Relaxed structures from a DFT study of Sn on Ta's site at the 1/2⟨111⟩ screw dislocation in Ta (Im-3m)

They can include metastable forms and reference structures, such as a clean host or a free molecule. Learned potentials proposed many of the starting structures, and made any amorphous part.

The defect in the dipole's cell (SnTa404), relaxed in PBEsol with the first 222 atoms held:
405
Lattice="20.1175 -20.9409 1.3583 20.1175 20.9409 -1.3583 0 0 8.5265" pbc="T T T"
Ta 11.43 10.471 -0.601
Ta 15.443 8.143 -0.408
Ta 23.479 8.151 -0.363
Ta 23.48 12.792 -0.355
Ta 19.458 5.823 -0.274
Ta 19.456 10.471 -0.34
Ta 19.476 1.164 -0.065
Ta 6.075 5.815 -0.018
Ta 15.485 -1.178 0.117
Ta 10.098 3.543 0.249
Ta 4.705 -1.177 0.336
Ta 10.095 8.146 0.263
Ta 11.452 -3.509 0.509
Ta 14.115 5.815 0.529
Ta 14.104 10.471 0.475
Ta 26.17 12.791 0.496
Ta 11.443 -8.153 0.598
Ta 18.118 8.146 0.607
Ta 22.138 10.472 0.596
Ta 8.746 1.156 0.714
Ta 4.737 3.485 0.741
Ta 22.137 5.828 0.661
Ta 22.138 15.115 0.682
Ta 18.129 3.491 0.756
Ta 7.401 -5.836 0.891
Ta 14.124 1.143 0.868
Ta 18.154 -1.172 1.024
Ta 22.176 -3.49 1.143
Ta 8.749 5.826 1.104
Ta 18.168 -5.827 1.238
Ta 3.366 -3.504 1.169
Ta 7.351 -1.213 1.179
Ta 22.187 -12.796 1.279
Ta 22.187 -8.145 1.292
Ta 14.141 -3.52 1.258
Ta 26.201 -10.47 1.424
Ta 14.135 -8.151 1.41
Ta 12.771 8.145 1.365
Ta 12.771 3.489 1.484
Ta 16.779 10.472 1.513
Ta 24.824 10.471 1.48
Ta 10.095 -5.832 1.634
Ta 10.096 -1.192 1.639
Ta 16.785 5.818 1.579
Ta 20.797 8.15 1.568
Ta 20.796 12.794 1.581
Ta 24.825 15.109 1.56
Ta 20.803 3.499 1.711
Ta 16.803 1.158 1.829
Ta 7.421 3.49 1.853
Ta 6.049 -3.521 2.023
Ta 20.829 -1.164 1.964
Ta 16.823 -3.507 2.117
Ta 12.84 -1.213 2.105
Ta 20.849 -10.471 2.239
Ta 20.847 -5.822 2.173
Ta 11.442 5.825 2.249
Ta 11.43 10.471 2.241
Ta 24.862 -12.799 2.291
Ta 16.826 -8.151 2.261
Ta 24.862 -8.143 2.306
Ta 12.789 -5.837 2.379
Ta 6.066 1.143 2.444
Ta 15.443 8.143 2.435
Ta 28.875 -10.47 2.5
Ta 23.479 8.151 2.48
Ta 19.456 10.471 2.502
Ta 23.48 12.792 2.488
Ta 11.444 1.152 2.59
Ta 15.453 3.483 2.594
Ta 19.458 5.823 2.568
Ta 8.746 -8.153 2.663
Ta 8.739 -3.509 2.764
Ta 19.476 1.164 2.777
Ta 6.075 5.815 2.825
Ta 19.502 -3.498 3.03
Ta 15.485 -1.178 2.959
Ta 23.519 -15.124 3.134
Ta 10.098 3.543 3.091
Ta 10.095 8.146 3.105
Ta 23.526 -10.471 3.228
Ta 19.508 -8.149 3.173
Ta 15.482 -5.833 3.197
Ta 23.52 -5.817 3.162
Ta 4.705 -1.177 3.178
Ta 14.104 10.471 3.317
Ta 26.17 12.791 3.339
Ta 27.534 -12.796 3.361
Ta 11.443 -8.153 3.44
Ta 11.452 -3.509 3.352
Ta 14.115 5.815 3.371
Ta 18.118 8.146 3.449
Ta 22.138 10.472 3.438
Ta 22.137 5.828 3.503
Ta 22.138 15.115 3.524
Ta 8.746 1.156 3.556
Ta 4.737 3.485 3.583
Ta 18.129 3.491 3.598
Ta 7.401 -5.836 3.733
Ta 14.124 1.143 3.71
Ta 18.154 -1.172 3.866
Ta 8.749 5.826 3.946
Ta 3.366 -3.504 4.011
Ta 22.176 -3.49 3.985
Ta 7.351 -1.213 4.021
Ta 22.187 -12.796 4.121
Ta 22.187 -8.145 4.134
Ta 18.168 -5.827 4.08
Ta 14.141 -3.52 4.1
Ta 12.771 8.145 4.207
Ta 26.201 -10.47 4.266
Ta 14.135 -8.151 4.252
Ta 12.771 3.489 4.326
Ta 24.824 10.471 4.322
Ta 16.785 5.818 4.422
Ta 20.797 8.15 4.41
Ta 16.779 10.472 4.355
Ta 20.796 12.794 4.423
Ta 24.825 15.109 4.402
Ta 10.095 -5.832 4.476
Ta 10.096 -1.192 4.481
Ta 20.803 3.499 4.553
Ta 16.803 1.158 4.671
Ta 7.421 3.49 4.695
Ta 20.829 -1.164 4.806
Ta 6.049 -3.521 4.865
Ta 12.84 -1.213 4.947
Ta 20.846 -5.822 5.015
Ta 16.823 -3.507 4.959
Ta 24.862 -12.799 5.134
Ta 20.849 -10.471 5.081
Ta 16.826 -8.151 5.103
Ta 24.862 -8.143 5.149
Ta 11.441 5.825 5.091
Ta 11.43 10.471 5.083
Ta 12.789 -5.837 5.221
Ta 28.875 -10.47 5.342
Ta 6.066 1.143 5.286
Ta 15.443 8.143 5.277
Ta 23.479 8.151 5.322
Ta 19.456 10.471 5.344
Ta 23.48 12.792 5.33
Ta 11.444 1.152 5.432
Ta 15.453 3.483 5.436
Ta 19.458 5.823 5.41
Ta 8.746 -8.153 5.505
Ta 8.739 -3.509 5.606
Ta 19.476 1.164 5.619
Ta 6.075 5.815 5.667
Ta 15.485 -1.178 5.801
Ta 19.502 -3.498 5.872
Ta 10.098 3.543 5.934
Ta 10.094 8.146 5.947
Ta 23.519 -15.124 5.976
Ta 19.508 -8.149 6.015
Ta 15.482 -5.833 6.039
Ta 23.52 -5.817 6.004
Ta 4.705 -1.177 6.02
Ta 23.526 -10.471 6.07
Ta 27.534 -12.796 6.204
Ta 11.452 -3.509 6.194
Ta 14.115 5.815 6.213
Ta 14.104 10.471 6.159
Ta 26.17 12.791 6.181
Ta 11.443 -8.153 6.282
Ta 22.137 5.828 6.345
Ta 18.118 8.146 6.291
Ta 22.138 10.472 6.28
Ta 8.746 1.156 6.398
Ta 4.736 3.485 6.425
Ta 18.129 3.491 6.441
Ta 22.138 15.115 6.365
Ta 7.401 -5.836 6.575
Ta 14.124 1.143 6.553
Ta 18.154 -1.172 6.708
Ta 22.176 -3.49 6.827
Ta 8.749 5.826 6.788
Ta 18.168 -5.827 6.922
Ta 3.366 -3.504 6.854
Ta 14.141 -3.52 6.942
Ta 7.351 -1.213 6.863
Ta 22.187 -12.796 6.963
Ta 22.187 -8.145 6.976
Ta 12.771 8.145 7.049
Ta 26.201 -10.47 7.108
Ta 14.135 -8.151 7.094
Ta 12.771 3.489 7.168
Ta 16.779 10.472 7.197
Ta 24.824 10.471 7.163
Ta 24.825 15.109 7.244
Ta 10.095 -5.832 7.318
Ta 10.096 -1.192 7.323
Ta 16.785 5.818 7.263
Ta 20.797 8.15 7.252
Ta 20.796 12.794 7.264
Ta 20.803 3.499 7.395
Ta 16.803 1.158 7.513
Ta 7.421 3.49 7.536
Ta 20.829 -1.164 7.649
Ta 6.049 -3.521 7.707
Ta 16.823 -3.507 7.802
Ta 12.839 -1.213 7.789
Ta 20.849 -10.471 7.924
Ta 16.826 -8.151 7.946
Ta 20.847 -5.822 7.858
Ta 11.442 5.825 7.933
Ta 24.862 -12.799 7.976
Ta 24.862 -8.143 7.991
Ta 12.789 -5.837 8.063
Ta 6.066 1.143 8.128
Ta 28.875 -10.47 8.185
Ta 8.746 -8.153 8.347
Ta 11.444 1.152 8.274
Ta 15.453 3.483 8.277
Ta 8.739 -3.509 8.448
Ta 19.502 -3.498 8.715
Ta 23.519 -15.124 8.819
Ta 23.52 -5.817 8.846
Ta 23.526 -10.471 8.913
Ta 19.508 -8.149 8.858
Ta 15.482 -5.833 8.882
Ta 27.534 -12.796 9.046
Ta 20.804 17.441 -1.098
Ta 27.518 10.47 -0.529
Ta 15.444 12.802 -0.397
Ta 19.458 15.122 -0.252
Ta 23.482 3.509 -0.216
Ta 34.344 3.623 -0.158
Ta 19.489 19.77 -0.013
Ta 30.227 5.808 0.287
Ta 27.534 -3.487 0.416
Ta 36.921 -1.146 0.397
Ta 30.192 1.201 0.381
Ta 27.534 -8.145 0.534
Ta 26.173 8.151 0.493
Ta 26.169 3.523 0.649
Ta 18.118 12.798 0.618
Sn 33.052 1.266 0.712
Ta 31.56 -5.822 0.787
Ta 18.121 17.458 0.787
Ta 22.151 1.173 0.875
Ta 26.183 -1.143 1.029
Ta 32.916 5.83 1.02
Ta 35.555 -3.458 1.137
Ta 31.557 -1.17 1.072
Ta 18.179 -15.106 1.217
Ta 18.169 -10.468 1.302
Ta 28.869 8.149 1.304
Ta 14.134 -12.776 1.406
Ta 26.191 -5.815 1.37
Ta 28.85 3.508 1.428
Ta 12.772 12.798 1.375
Ta 3.389 1.159 1.49
Ta 24.823 5.835 1.548
Ta 10.095 -10.472 1.632
Ta 30.212 -8.145 1.634
Ta 35.734 1.2 1.598
Ta 16.784 15.128 1.598
Ta 30.208 -3.542 1.656
Ta 20.803 17.44 1.745
Ta 24.818 1.179 1.787
Ta 20.838 -19.78 1.901
Ta 34.232 -5.807 1.906
Ta 16.854 -17.418 2.087
Ta 20.85 -15.117 2.147
Ta 24.85 -3.486 2.147
Ta 28.88 -1.153 2.142
Ta 31.54 3.497 2.06
Ta 31.56 8.149 2.085
Ta 34.229 -1.111 2.25
Ta 16.826 -12.783 2.259
Ta 2.038 -1.175 2.278
Ta 27.517 10.47 2.312
Ta 12.788 -10.47 2.432
Ta 27.518 5.837 2.369
Ta 15.444 12.8 2.445
Ta 28.867 -5.823 2.487
Ta 38.326 1.17 2.478
Ta 27.445 1.208 2.632
Ta 23.479 3.51 2.625
Ta 19.457 15.12 2.59
Ta 34.277 3.527 2.716
Ta 19.476 19.769 2.833
Ta 32.897 -3.481 2.853
Ta 23.5 -1.16 2.912
Ta 19.515 -17.436 2.993
Ta 30.204 5.838 3.139
Ta 15.483 -15.105 3.179
Ta 19.512 -12.79 3.161
Ta 36.904 -1.15 3.232
Ta 15.479 -10.466 3.263
Ta 27.533 -3.489 3.255
Ta 30.103 1.188 3.255
Ta 26.169 8.153 3.335
Ta 27.535 -8.145 3.376
Ta 26.159 3.524 3.493
Ta 18.119 12.796 3.461
Ta 31.559 -5.825 3.628
Ta 32.906 1.213 3.564
Ta 18.121 17.456 3.629
Ta 22.151 1.173 3.717
Ta 22.18 -17.449 3.944
Ta 31.53 -1.188 3.911
Ta 26.171 -1.147 3.872
Ta 32.905 5.819 3.858
Ta 35.567 -3.489 3.98
Ta 18.171 -15.11 4.058
Ta 18.167 -10.472 4.145
Ta 14.132 -12.789 4.246
Ta 26.189 -5.819 4.211
Ta 28.863 8.154 4.15
Ta 12.771 12.792 4.216
Ta 3.389 1.159 4.332
Ta 28.839 3.526 4.27
Ta 35.586 1.18 4.405
Ta 24.819 5.836 4.391
Ta 16.786 15.125 4.441
Ta 10.093 -10.471 4.473
Ta 30.213 -8.149 4.475
Ta 30.204 -3.547 4.491
Ta 24.814 1.182 4.631
Ta 20.8 17.442 4.586
Ta 34.231 -5.816 4.749
Ta 20.838 -19.781 4.753
Ta 16.825 -17.438 4.932
Ta 31.546 3.492 4.883
Ta 31.559 8.145 4.929
Ta 20.847 -15.118 4.99
Ta 24.849 -3.485 4.989
Ta 28.842 -1.163 4.992
Ta 16.822 -12.789 5.094
Ta 2.036 -1.175 5.122
Ta 34.215 -1.151 5.075
Ta 27.515 5.838 5.214
Ta 27.516 10.472 5.155
Ta 12.787 -10.474 5.276
Ta 28.863 -5.831 5.327
Ta 38.279 1.168 5.304
Ta 15.443 12.799 5.288
Ta 19.459 15.12 5.433
Ta 27.459 1.21 5.476
Ta 23.479 3.511 5.469
Ta 34.252 3.507 5.559
Ta 32.892 -3.508 5.694
Ta 19.476 19.775 5.673
Ta 19.5 -17.442 5.838
Ta 23.497 -1.157 5.755
Ta 15.482 -15.1 6.021
Ta 19.509 -12.792 6.002
Ta 30.205 5.834 5.97
Ta 15.48 -10.468 6.104
Ta 27.525 -3.495 6.1
Ta 36.905 -1.15 6.085
Ta 30.16 1.183 6.067
Ta 27.534 -8.145 6.218
Ta 26.172 8.152 6.178
Ta 26.166 3.523 6.334
Ta 18.117 12.798 6.303
Ta 32.927 1.172 6.387
Ta 31.556 -5.832 6.469
Ta 18.126 17.455 6.473
Ta 22.152 1.174 6.56
Ta 31.501 -1.243 6.724
Ta 26.178 -1.144 6.717
Ta 32.902 5.816 6.712
Ta 22.177 -17.451 6.786
Ta 35.57 -3.493 6.812
Ta 18.166 -15.117 6.897
Ta 18.169 -10.468 6.986
Ta 28.865 8.151 6.993
Ta 14.128 -12.786 7.087
Ta 26.189 -5.815 7.054
Ta 28.866 3.516 7.112
Ta 12.772 12.796 7.059
Ta 3.385 1.159 7.173
Ta 35.614 1.19 7.249
Ta 24.824 5.834 7.232
Ta 10.093 -10.472 7.316
Ta 30.212 -8.149 7.319
Ta 30.193 -3.559 7.335
Ta 16.784 15.132 7.287
Ta 24.824 1.181 7.471
Ta 20.83 -19.781 7.593
Ta 34.231 -5.814 7.593
Ta 31.587 3.482 7.707
Ta 16.822 -17.433 7.768
Ta 20.848 -15.119 7.829
Ta 24.848 -3.485 7.832
Ta 28.867 -1.135 7.842
Ta 31.56 8.143 7.772
Ta 16.826 -12.782 7.934
Ta 34.216 -1.163 7.896
Ta 2.038 -1.176 7.963
Ta 12.786 -10.471 8.116
Ta 38.275 1.172 8.145
Ta 27.524 5.835 8.057
Ta 28.864 -5.827 8.171
Ta 27.464 1.212 8.312
Ta 32.882 -3.492 8.536
Ta 23.501 -1.157 8.596
Ta 19.508 -17.441 8.678
Ta 15.505 -15.062 8.846
Ta 19.512 -12.789 8.845
Ta 15.48 -10.466 8.947
Ta 22.18 -17.449 9.628

The defect in the dipole's cell (SnTa404), relaxed in PBEsol with the first 222 atoms held:
405
Lattice="20.1175 -20.9409 1.3583 20.1175 20.9409 -1.3583 0 0 8.5265" pbc="T T T"
Ta 20.804 17.443 -1.094
Ta 27.516 10.471 -0.531
Ta 23.479 8.151 -0.363
Ta 23.48 12.792 -0.355
Ta 19.458 5.823 -0.274
Ta 19.456 10.471 -0.34
Ta 19.476 1.164 -0.065
Ta 19.476 19.778 -0.01
Ta 15.485 -1.178 0.117
Ta 10.098 3.543 0.249
Ta 4.705 -1.177 0.336
Ta 30.211 5.833 0.265
Ta 11.452 -3.509 0.509
Ta 26.17 8.152 0.489
Ta 26.17 12.791 0.496
Ta 11.443 -8.153 0.598
Ta 18.118 8.146 0.607
Ta 22.138 10.472 0.596
Ta 8.746 1.156 0.714
Ta 4.737 3.485 0.741
Ta 22.137 5.828 0.661
Ta 22.138 15.115 0.682
Ta 18.129 3.491 0.756
Ta 7.401 -5.836 0.891
Ta 14.124 1.143 0.868
Ta 18.154 -1.172 1.024
Ta 32.905 5.837 1.008
Ta 18.167 -15.114 1.217
Ta 3.366 -3.504 1.169
Ta 7.351 -1.213 1.179
Ta 18.167 -10.471 1.303
Ta 14.141 -3.52 1.258
Ta 28.863 8.154 1.301
Ta 14.135 -12.79 1.402
Ta 14.135 -8.151 1.41
Ta 3.385 1.16 1.489
Ta 12.771 3.489 1.484
Ta 24.823 5.833 1.543
Ta 24.824 10.471 1.48
Ta 10.094 -10.47 1.628
Ta 10.095 -5.832 1.634
Ta 10.096 -1.192 1.639
Ta 16.785 5.818 1.579
Ta 20.797 8.15 1.568
Ta 20.796 12.794 1.581
Ta 24.825 15.109 1.56
Ta 20.803 3.499 1.711
Ta 20.804 17.443 1.748
Ta 16.803 1.158 1.829
Ta 20.829 -19.777 1.908
Ta 7.421 3.49 1.853
Ta 6.049 -3.521 2.023
Ta 16.822 -17.436 2.087
Ta 20.845 -15.119 2.147
Ta 16.823 -3.507 2.117
Ta 12.84 -1.213 2.105
Ta 31.56 8.154 2.078
Ta 16.825 -12.791 2.253
Ta 16.826 -8.151 2.261
Ta 2.035 -1.172 2.281
Ta 27.516 10.471 2.311
Ta 12.789 -10.47 2.43
Ta 12.789 -5.837 2.379
Ta 6.066 1.143 2.444
Ta 27.517 5.838 2.362
Ta 38.271 1.172 2.46
Ta 23.479 8.151 2.48
Ta 19.456 10.471 2.502
Ta 23.48 12.792 2.488
Ta 11.444 1.152 2.59
Ta 15.453 3.483 2.594
Ta 19.458 5.823 2.568
Ta 8.746 -8.153 2.663
Ta 8.739 -3.509 2.764
Ta 19.476 1.164 2.777
Ta 19.476 19.778 2.833
Ta 19.501 -17.442 2.993
Ta 15.485 -1.178 2.959
Ta 10.098 3.543 3.091
Ta 30.211 5.833 3.107
Ta 15.48 -15.108 3.181
Ta 19.509 -12.793 3.16
Ta 15.482 -5.833 3.197
Ta 4.705 -1.177 3.178
Ta 15.481 -10.47 3.261
Ta 26.17 8.152 3.331
Ta 26.17 12.791 3.339
Ta 11.443 -8.153 3.44
Ta 11.452 -3.509 3.352
Ta 18.118 8.146 3.449
Ta 22.138 10.472 3.438
Ta 22.137 5.828 3.503
Ta 22.138 15.115 3.524
Ta 8.746 1.156 3.556
Ta 4.737 3.485 3.583
Ta 18.129 3.491 3.598
Ta 7.401 -5.836 3.733
Ta 14.124 1.143 3.71
Ta 32.905 5.837 3.85
Ta 22.175 -17.45 3.944
Ta 18.154 -1.172 3.866
Ta 3.366 -3.504 4.011
Ta 7.351 -1.213 4.021
Ta 18.167 -15.114 4.059
Ta 18.167 -10.471 4.145
Ta 14.141 -3.52 4.1
Ta 28.863 8.154 4.143
Ta 14.135 -12.79 4.245
Ta 14.135 -8.151 4.252
Ta 3.385 1.16 4.331
Ta 12.771 3.489 4.326
Ta 24.824 10.471 4.322
Ta 16.785 5.818 4.422
Ta 24.823 5.833 4.386
Ta 20.797 8.15 4.41
Ta 20.796 12.794 4.423
Ta 24.825 15.109 4.402
Ta 10.094 -10.47 4.47
Ta 10.095 -5.832 4.476
Ta 10.096 -1.192 4.481
Ta 20.803 3.499 4.553
Ta 20.804 17.443 4.59
Ta 16.803 1.158 4.671
Ta 7.421 3.49 4.695
Ta 20.829 -19.777 4.751
Ta 16.822 -17.436 4.93
Ta 6.049 -3.521 4.865
Ta 12.84 -1.213 4.947
Ta 31.56 8.154 4.92
Ta 20.845 -15.119 4.989
Ta 16.823 -3.507 4.959
Ta 16.824 -12.791 5.095
Ta 16.826 -8.151 5.103
Ta 2.035 -1.172 5.123
Ta 12.789 -5.837 5.221
Ta 27.517 5.837 5.204
Ta 27.516 10.471 5.153
Ta 12.789 -10.47 5.272
Ta 6.066 1.143 5.286
Ta 38.271 1.172 5.302
Ta 23.479 8.151 5.322
Ta 19.456 10.471 5.344
Ta 23.48 12.792 5.33
Ta 11.444 1.152 5.432
Ta 15.453 3.483 5.436
Ta 19.458 5.823 5.41
Ta 8.746 -8.153 5.505
Ta 8.739 -3.509 5.606
Ta 19.476 1.164 5.619
Ta 19.476 19.778 5.675
Ta 19.501 -17.442 5.835
Ta 15.485 -1.178 5.801
Ta 10.098 3.543 5.934
Ta 30.211 5.833 5.949
Ta 15.48 -15.108 6.023
Ta 19.509 -12.793 6.002
Ta 15.482 -5.833 6.039
Ta 4.705 -1.177 6.02
Ta 15.481 -10.47 6.103
Ta 11.452 -3.509 6.194
Ta 26.17 8.152 6.173
Ta 26.17 12.791 6.181
Ta 11.443 -8.153 6.282
Ta 22.137 5.828 6.345
Ta 18.118 8.146 6.291
Ta 22.138 10.472 6.28
Ta 8.746 1.156 6.398
Ta 4.736 3.485 6.425
Ta 18.129 3.491 6.441
Ta 22.138 15.115 6.365
Ta 7.401 -5.836 6.575
Ta 14.124 1.143 6.553
Ta 18.154 -1.172 6.708
Ta 32.905 5.837 6.692
Ta 22.175 -17.45 6.786
Ta 18.167 -15.114 6.901
Ta 3.366 -3.504 6.854
Ta 14.141 -3.52 6.942
Ta 7.351 -1.213 6.863
Ta 18.167 -10.471 6.987
Ta 28.863 8.154 6.985
Ta 14.135 -12.79 7.087
Ta 14.135 -8.151 7.094
Ta 3.385 1.16 7.173
Ta 12.771 3.489 7.168
Ta 24.823 5.833 7.227
Ta 24.824 10.471 7.163
Ta 24.825 15.109 7.244
Ta 10.094 -10.47 7.313
Ta 10.095 -5.832 7.318
Ta 10.096 -1.192 7.323
Ta 16.785 5.818 7.263
Ta 20.797 8.15 7.252
Ta 20.796 12.794 7.264
Ta 20.803 3.499 7.395
Ta 16.803 1.158 7.513
Ta 7.421 3.49 7.536
Ta 20.829 -19.777 7.593
Ta 6.049 -3.521 7.707
Ta 16.822 -17.436 7.772
Ta 20.845 -15.119 7.831
Ta 16.823 -3.507 7.802
Ta 12.839 -1.213 7.789
Ta 31.56 8.154 7.762
Ta 16.824 -12.791 7.938
Ta 16.826 -8.151 7.946
Ta 2.035 -1.172 7.965
Ta 27.517 5.838 8.046
Ta 12.789 -10.47 8.114
Ta 12.789 -5.837 8.063
Ta 6.066 1.143 8.128
Ta 38.271 1.173 8.144
Ta 8.746 -8.153 8.347
Ta 11.444 1.152 8.274
Ta 15.453 3.483 8.277
Ta 8.739 -3.509 8.448
Ta 19.501 -17.442 8.678
Ta 19.508 -12.793 8.845
Ta 15.48 -15.108 8.865
Ta 15.481 -10.47 8.946
Ta 15.482 -5.833 8.882
Ta 22.175 -17.45 9.629
Ta 11.432 10.469 -0.601
Ta 15.447 8.141 -0.406
Ta 15.447 12.795 -0.388
Ta 23.48 3.511 -0.218
Ta 19.46 15.121 -0.248
Ta 34.257 3.521 -0.124
Ta 6.073 5.811 -0.016
Ta 30.21 1.204 0.269
Ta 10.096 8.139 0.266
Ta 27.521 -3.436 0.403
Ta 36.922 -1.16 0.41
Ta 14.115 5.815 0.528
Ta 14.109 10.467 0.479
Ta 27.498 -8.233 0.573
Ta 26.163 3.526 0.64
Ta 18.121 12.796 0.621
Ta 32.958 1.213 0.723
Ta 31.611 -5.831 0.841
Ta 18.131 17.453 0.798
Ta 22.151 1.174 0.874
Ta 26.17 -1.116 1.036
Ta 22.182 -3.493 1.135
Ta 8.749 5.823 1.106
Ta 18.171 -5.827 1.237
Ta 35.57 -3.483 1.158
Ta 31.564 -1.162 1.165
Ta 22.184 -12.798 1.278
Ta 22.191 -8.142 1.286
Ta 26.216 -5.815 1.348
Ta 26.18 -10.505 1.439
Ta 28.853 3.515 1.39
Ta 12.774 8.142 1.365
Ta 12.769 12.796 1.383
Ta 16.78 10.472 1.517
Ta 30.217 -8.168 1.643
Ta 30.217 -3.526 1.644
Ta 35.603 1.178 1.562
Ta 16.786 15.125 1.608
Ta 24.821 1.181 1.783
Ta 34.254 -5.817 1.934
Ta 20.831 -1.165 1.961
Ta 31.568 3.51 1.978
Ta 24.865 -3.491 2.129
Ta 20.849 -10.47 2.238
Ta 20.848 -5.821 2.168
Ta 28.858 -1.154 2.154
Ta 11.442 5.822 2.249
Ta 11.439 10.46 2.245
Ta 24.859 -12.802 2.296
Ta 24.869 -8.138 2.296
Ta 34.237 -1.147 2.295
Ta 15.446 8.142 2.435
Ta 28.874 -10.473 2.503
Ta 28.876 -5.825 2.533
Ta 15.439 12.799 2.456
Ta 27.469 1.217 2.638
Ta 23.48 3.509 2.624
Ta 19.462 15.121 2.594
Ta 34.257 3.52 2.718
Ta 6.074 5.813 2.826
Ta 32.884 -3.5 2.889
Ta 23.502 -1.162 2.907
Ta 19.502 -3.499 3.028
Ta 23.518 -15.127 3.135
Ta 30.209 1.195 3.109
Ta 10.092 8.145 3.107
Ta 23.523 -10.467 3.228
Ta 19.509 -8.149 3.17
Ta 23.515 -5.816 3.155
Ta 27.535 -3.486 3.237
Ta 36.92 -1.16 3.253
Ta 14.111 10.473 3.32
Ta 27.538 -12.797 3.366
Ta 27.539 -8.147 3.39
Ta 14.117 5.812 3.371
Ta 26.164 3.525 3.482
Ta 18.119 12.798 3.464
Ta 32.957 1.213 3.564
Ta 18.13 17.451 3.64
Ta 31.555 -5.827 3.671
Ta 22.149 1.173 3.716
Ta 26.178 -1.133 3.873
Ta 8.749 5.823 3.946
Ta 22.183 -3.489 3.978
Ta 35.562 -3.485 4.002
Ta 31.557 -1.156 4.004
Ta 22.185 -12.796 4.122
Ta 22.194 -8.144 4.129
Ta 18.167 -5.827 4.079
Ta 26.192 -5.807 4.179
Ta 28.854 3.514 4.231
Ta 12.775 8.14 4.206
Ta 12.767 12.801 4.234
Ta 26.194 -10.479 4.269
Ta 35.602 1.178 4.405
Ta 16.781 10.471 4.356
Ta 30.209 -8.148 4.48
Ta 30.198 -3.54 4.485
Ta 16.784 15.126 4.452
Ta 24.819 1.183 4.621
Ta 34.237 -5.814 4.764
Ta 20.829 -1.164 4.802
Ta 31.568 3.512 4.819
Ta 20.848 -5.82 5.011
Ta 24.851 -3.482 4.976
Ta 28.864 -1.145 4.997
Ta 24.86 -12.8 5.136
Ta 20.849 -10.469 5.078
Ta 24.868 -8.137 5.149
Ta 34.239 -1.146 5.136
Ta 11.442 5.821 5.091
Ta 11.452 10.437 5.074
Ta 28.877 -10.47 5.349
Ta 28.851 -5.825 5.313
Ta 15.446 8.14 5.279
Ta 15.443 12.8 5.297
Ta 19.458 15.121 5.437
Ta 27.466 1.218 5.48
Ta 23.482 3.507 5.467
Ta 34.259 3.524 5.559
Ta 32.874 -3.499 5.734
Ta 23.501 -1.154 5.748
Ta 6.074 5.812 5.668
Ta 19.501 -3.497 5.871
Ta 23.52 -15.123 5.978
Ta 19.508 -8.148 6.014
Ta 23.5 -5.814 5.984
Ta 30.204 1.207 5.951
Ta 10.093 8.136 5.952
Ta 23.524 -10.47 6.069
Ta 27.514 -3.452 6.064
Ta 36.92 -1.16 6.094
Ta 27.533 -12.8 6.207
Ta 27.532 -8.161 6.227
Ta 14.116 5.812 6.213
Ta 14.115 10.467 6.164
Ta 26.163 3.525 6.324
Ta 18.12 12.797 6.306
Ta 32.96 1.22 6.406
Ta 31.534 -5.83 6.502
Ta 18.131 17.451 6.482
Ta 22.148 1.174 6.558
Ta 26.182 -1.135 6.719
Ta 22.178 -3.486 6.822
Ta 35.565 -3.487 6.844
Ta 31.573 -1.129 6.846
Ta 8.749 5.821 6.789
Ta 18.169 -5.827 6.921
Ta 22.184 -12.796 6.963
Ta 22.187 -8.146 6.972
Ta 26.152 -5.804 7.008
Ta 26.2 -10.468 7.115
Ta 28.852 3.518 7.074
Ta 12.775 8.141 7.055
Ta 12.776 12.788 7.071
Ta 35.604 1.178 7.247
Ta 16.782 10.47 7.2
Ta 30.251 -8.236 7.3
Ta 30.223 -3.485 7.301
Ta 16.783 15.124 7.289
Ta 24.817 1.182 7.461
Ta 34.214 -5.817 7.607
Ta 20.828 -1.164 7.645
Ta 31.567 3.513 7.662
Ta 24.86 -3.476 7.816
Ta 28.864 -1.128 7.838
Ta 20.848 -10.47 7.922
Ta 20.852 -5.821 7.858
Ta 11.442 5.821 7.934
Ta 24.86 -12.801 7.973
Ta 24.862 -8.146 7.987
Ta 34.245 -1.146 7.979
Ta 28.875 -10.49 8.19
Sn 28.877 -5.879 8.193
Ta 27.465 1.223 8.322
Ta 32.882 -3.491 8.574
Ta 23.5 -1.159 8.591
Ta 19.503 -3.498 8.712
Ta 23.518 -15.126 8.82
Ta 23.542 -5.815 8.835
Ta 23.518 -10.472 8.91
Ta 19.509 -8.149 8.855
Ta 27.536 -12.806 9.047
